Relaxed point defects in AlBO3 (C2/c)

Each is one defect in a periodic cell, named by the atoms that it adds and removes. Nearby atoms may have rearranged, and its site needn't be the most stable one. Unless it was free, the lattice is the bulk crystal's, which may come from another functional.

One interstitial Cl atom (Al24B24ClO72, charge -1), loosely relaxed in r2SCAN+rVV10:
121
Lattice="-0.9145 7.9481 4.4388 -9.366 0 4.4691 6.6226 0 8.8475" pbc="T T T"
O -1.315 0.688 1.55
O -3.521 0.512 2.648
O 0.543 2.118 2.747
B -2.14 3.298 3.024
Al -0.64 0.717 3.227
Al -0.661 5.625 3.249
Al -4.884 1.655 3.296
O -1.884 4.483 3.645
O -1.678 2.059 3.676
O -6.266 0.512 3.98
O 2.234 0.498 3.958
O 0.317 3.465 4.793
O 0.05 5.806 4.949
O 0.054 0.621 4.959
O -8.421 0.734 5.018
O -4.33 1.717 5.012
O -4.299 4.822 5.136
B 1.535 0.616 5.298
B -6.945 0.683 5.329
Al -0.77 2.17 5.378
Al -1.04 7.207 5.415
Al -5.386 3.16 5.565
Cl -2.524 3.194 5.633
B -3.753 0.618 5.733
B 0.49 4.665 5.679
B -3.012 4.922 5.886
O -2.201 6.019 5.891
O -2.255 0.609 5.988
O 1.945 1.787 6.028
O 1.958 4.693 6.031
O -6.508 1.821 6.085
O -6.501 4.677 6.051
O -0.239 4.472 7.004
O -4.454 0.485 7.092
O 3.989 0.523 7.051
O -8.658 4.469 7.051
O -0.399 2.112 7.165
O -4.777 6.17 7.231
O -0.416 7.227 7.19
O -4.743 3.232 7.341
O 3.659 3.216 7.329
O -2.979 4.676 7.3
B 1.061 7.263 7.522
Al -1.511 5.695 7.636
B -7.444 7.268 7.566
Al -1.589 0.802 7.698
Al 2.61 1.63 7.751
Al -5.789 1.651 7.771
Al -5.845 4.776 7.781
Al 2.609 4.758 7.759
B -8.381 3.292 7.919
B 0.024 3.273 7.916
B -3.322 3.401 7.917
B -4.221 7.262 7.948
O -2.716 2.096 8.178
O 1.489 3.248 8.232
O -2.717 7.178 8.227
O -6.927 3.254 8.27
O -6.982 6.115 8.302
O 1.48 6.113 8.265
O 1.265 0.488 8.393
O -0.635 3.425 9.248
O -2.978 3.97 9.172
O -4.912 7.378 9.307
O -0.923 0.699 9.423
O 3.291 1.812 9.437
O -0.965 5.75 9.382
O -5.13 1.847 9.473
O 3.273 4.709 9.485
O -5.203 4.686 9.556
B 0.524 0.682 9.742
B 4.795 4.67 9.765
Al -2.17 2.456 9.931
Al -6.297 3.163 10.016
Al 2.168 3.169 9.969
Al -6.281 6.274 9.998
Al 2.201 6.27 9.962
Al -2.124 7.05 9.962
B 3.81 0.672 10.137
B -3.795 4.559 10.109
B -0.43 4.625 10.118
B -4.66 0.689 10.188
O -3.181 0.764 10.446
O 1.019 1.817 10.47
O 5.048 3.401 10.485
O 1.045 4.694 10.456
O -3.264 5.786 10.621
O -7.616 7.43 10.644
O 0.833 7.394 10.608
O -3.581 3.418 11.005
O -1.153 4.472 11.466
O -1.386 2.164 11.609
O -1.374 7.201 11.649
O 2.842 3.225 11.68
O -5.615 6.107 11.703
O 2.866 6.132 11.652
B 0.094 7.237 11.957
Al -2.518 0.839 12.148
B -4.226 3.242 12.2
Al 1.789 4.762 12.19
Al -2.519 5.589 12.232
B -0.888 3.294 12.345
B -5.11 7.255 12.413
B 3.353 7.276 12.362
O 4.843 7.276 12.588
O 0.602 3.259 12.678
O 0.572 6.098 12.678
O -3.632 7.229 12.694
O -3.693 2.075 12.818
O -3.926 4.495 12.943
O -1.599 3.462 13.687
O 2.618 7.446 13.698
O -5.828 7.441 13.757
O -1.804 5.804 13.87
Al -2.933 2.314 14.414
Al 1.201 6.337 14.371
Al -2.949 7.182 14.386
B -1.34 4.645 14.582
O -4.083 5.842 14.89
O -0.124 7.438 15.059
O -2.293 7.239 16.104

One interstitial Cl atom (Al24B24ClO72, charge +1), loosely relaxed in r2SCAN+rVV10:
121
Lattice="-0.9145 7.9481 4.4388 -9.366 0 4.4691 6.6226 0 8.8475" pbc="T T T"
O -1.368 0.722 1.626
O -3.561 0.526 2.681
O 0.484 2.101 2.774
B -2.282 3.054 2.757
Al -0.664 0.774 3.333
Al -4.884 1.695 3.337
Cl -1.714 4.976 3.367
O -1.805 2.157 3.707
O -6.232 0.547 4.008
O 2.166 0.521 3.995
O 0.292 3.497 4.822
O -1.921 4.213 4.788
O -0.039 0.748 5.045
O -4.202 1.866 5.033
O -8.449 0.722 5.06
O -4.249 4.727 5.107
O 0.025 5.861 5.222
B 1.431 0.704 5.346
B -6.979 0.697 5.385
Al -1.265 2.487 5.497
Al -5.351 3.179 5.577
Al -1.245 7.159 5.567
B -2.881 4.678 5.699
B -3.759 0.708 5.772
B 0.488 4.642 5.85
O -2.29 0.779 6.042
O -6.452 4.708 6.043
O -6.499 1.842 6.089
O 1.915 1.85 6.058
O 1.958 4.701 6.058
O -2.393 5.892 6.257
O -2.645 3.473 6.506
O -8.558 4.37 7.004
O -4.465 0.53 7.111
O 3.948 0.552 7.062
O -0.261 4.48 7.11
O -0.515 2.179 7.202
O -4.753 6.146 7.295
O -0.487 7.241 7.281
O -4.758 3.242 7.352
B -7.368 7.411 7.53
B 0.992 7.28 7.567
Al 2.602 1.664 7.742
B -3.288 3.271 7.743
Al -1.623 0.834 7.769
Al -5.827 1.638 7.799
Al -5.8 4.744 7.791
Al 2.62 4.78 7.76
Al -1.611 5.641 7.848
B -8.371 3.199 7.969
B -0.016 3.282 7.963
Al -8.921 5.698 8.045
B -4.224 7.289 8.003
O 1.472 3.251 8.235
O -6.93 3.233 8.291
O -7.099 6.114 8.289
O 1.467 6.126 8.277
O -2.755 7.259 8.316
O 1.237 0.539 8.418
O -2.787 2.116 8.397
O -3.016 4.504 8.543
O -0.705 3.471 9.31
O -4.953 7.456 9.339
O 3.272 1.817 9.437
O 3.283 4.672 9.442
O -0.937 0.727 9.486
O -5.151 1.833 9.487
O -5.201 4.737 9.529
O -0.923 5.822 9.493
B 0.54 0.722 9.749
B -3.685 4.689 9.84
Al 2.129 3.191 9.933
Al -2.049 2.323 10.016
Al -6.284 3.166 10.017
Al -6.26 6.315 10.045
Al 2.144 6.336 9.967
Al -2.069 7.199 10.008
B -4.685 0.689 10.205
B 3.763 0.68 10.162
B -0.441 4.664 10.188
O 5.034 3.312 10.377
O -3.194 0.691 10.498
O 1.017 1.852 10.499
O 1.05 4.707 10.473
O -3.212 5.839 10.542
O 0.772 7.455 10.649
O -3.436 3.469 10.663
O -7.633 7.456 10.677
O -1.139 4.482 11.52
O 2.898 3.257 11.623
O -1.354 2.127 11.674
O -5.627 3.256 11.721
O -5.608 6.133 11.717
O 2.803 6.187 11.663
O -1.409 7.244 11.715
B -4.127 3.289 11.976
B 0.076 7.288 11.995
Al -2.57 0.803 12.204
Al 1.707 4.82 12.199
Al -2.496 5.644 12.197
B -0.873 3.283 12.366
B -5.129 7.281 12.429
B 3.311 7.346 12.397
O -3.64 2.161 12.698
O 0.638 3.269 12.675
O 0.548 6.139 12.728
O -3.648 7.242 12.706
O 4.738 7.421 12.742
O -3.872 4.497 12.803
O -1.555 3.447 13.692
O 2.578 7.447 13.749
O -5.847 7.446 13.766
O -1.816 5.795 13.895
B -4.585 4.616 14.079
Al -2.898 2.268 14.365
Al 1.246 6.317 14.412
Al -3.026 7.127 14.418
B -1.283 4.621 14.53
O -4.135 5.733 14.836
O -0.096 7.472 15.08
O -2.265 7.286 16.121

One interstitial Cl atom (Al24B24ClO72, atomic moments summing to 0.9 μB), loosely relaxed in r2SCAN+rVV10:
121
Lattice="-0.9145 7.9481 4.4388 -9.366 0 4.4691 6.6226 0 8.8475" pbc="T T T"
O -1.338 0.716 1.553
O -3.585 0.454 2.627
O 0.476 2.154 2.793
B -2.315 3.329 3.03
Al -0.701 0.767 3.295
Al -4.916 1.615 3.331
Al -0.71 5.633 3.311
O -1.91 2.059 3.453
O -6.295 0.502 3.996
O 2.209 0.481 3.967
O -2.056 4.528 3.961
O 0.383 3.575 4.766
O 0.05 0.618 5.009
O -8.459 0.748 5.049
O -4.28 1.731 5.039
O -4.256 4.708 5.033
O 0.008 5.846 4.997
B 1.542 0.51 5.259
B -6.981 0.681 5.344
B -2.81 4.846 5.377
Cl -1.975 2.519 5.452
Al -1.091 7.231 5.501
Al -5.364 3.151 5.551
B 0.509 4.74 5.712
B -3.79 0.541 5.771
Al 0.05 2.219 5.804
O -2.297 6.046 5.933
O 1.842 1.819 6.029
O -6.489 4.686 6.041
O 1.965 4.718 6.047
O -6.522 1.821 6.082
O -2.416 0.309 6.151
O -2.647 4.122 6.685
O -0.213 4.446 7.043
O -4.518 0.479 7.132
O 3.963 0.53 7.063
O -8.669 4.5 7.066
O -4.684 6.069 7.227
O -0.465 7.248 7.235
O -4.74 3.237 7.302
O 3.705 3.223 7.265
O -0.351 2.073 7.469
B 0.998 7.239 7.517
B -7.461 7.253 7.575
Al -1.688 0.786 7.735
B -3.323 3.406 7.727
Al -1.75 5.521 7.668
Al -5.821 1.646 7.762
Al 2.647 1.637 7.795
Al -5.84 4.768 7.772
Al 2.624 4.778 7.761
B -8.373 3.332 7.901
B -4.24 7.228 7.951
B 0.029 3.314 8.066
O -6.916 3.24 8.249
O -2.756 7.193 8.247
O -2.757 2.184 8.284
O 1.512 3.278 8.274
O -6.992 6.096 8.289
O 1.467 6.108 8.267
O 1.279 0.486 8.423
O -3.072 4.475 8.704
O -0.704 3.48 9.331
O -4.995 7.361 9.269
O -0.969 5.783 9.404
O -0.956 0.707 9.478
O -5.191 1.817 9.481
O 3.307 1.836 9.467
O -5.221 4.686 9.545
O 3.283 4.715 9.468
B 4.782 4.69 9.736
B 0.528 0.671 9.767
B -3.743 4.63 9.932
Al -2.087 2.329 9.983
Al -6.258 3.198 9.988
Al 2.155 3.177 9.981
Al -6.309 6.273 9.994
Al 2.192 6.253 9.962
Al -2.142 7.05 9.984
B -4.682 0.677 10.198
B 3.793 0.666 10.156
B -0.471 4.681 10.176
O -3.203 0.744 10.476
O 1.013 1.819 10.485
O 1.023 4.71 10.46
O 5.031 3.517 10.569
O -3.252 5.753 10.618
O -7.655 7.422 10.649
O 0.847 7.391 10.627
O -3.489 3.411 10.736
O -1.162 4.495 11.523
O -1.387 2.155 11.66
O 2.801 3.292 11.669
O -5.617 6.112 11.7
O 2.848 6.127 11.658
O -1.376 7.215 11.685
B -4.15 3.269 12.047
B 0.077 7.244 12.003
Al -2.527 0.817 12.185
Al 1.7 4.775 12.175
Al -2.527 5.623 12.241
B -0.903 3.296 12.386
B -5.144 7.249 12.439
B 3.326 7.274 12.374
O 4.817 7.268 12.621
O 0.584 3.243 12.682
O 0.559 6.105 12.71
O -3.675 2.134 12.757
O -3.671 7.206 12.764
O -3.904 4.49 12.878
O -1.613 3.468 13.724
O 2.596 7.45 13.696
O -5.853 7.426 13.785
O -1.824 5.812 13.89
Al -2.984 2.34 14.427
Al 1.236 6.303 14.395
Al -2.97 7.161 14.429
B -1.346 4.661 14.589
O -4.113 5.826 14.939
O -0.131 7.422 15.074
O -2.317 7.229 16.135
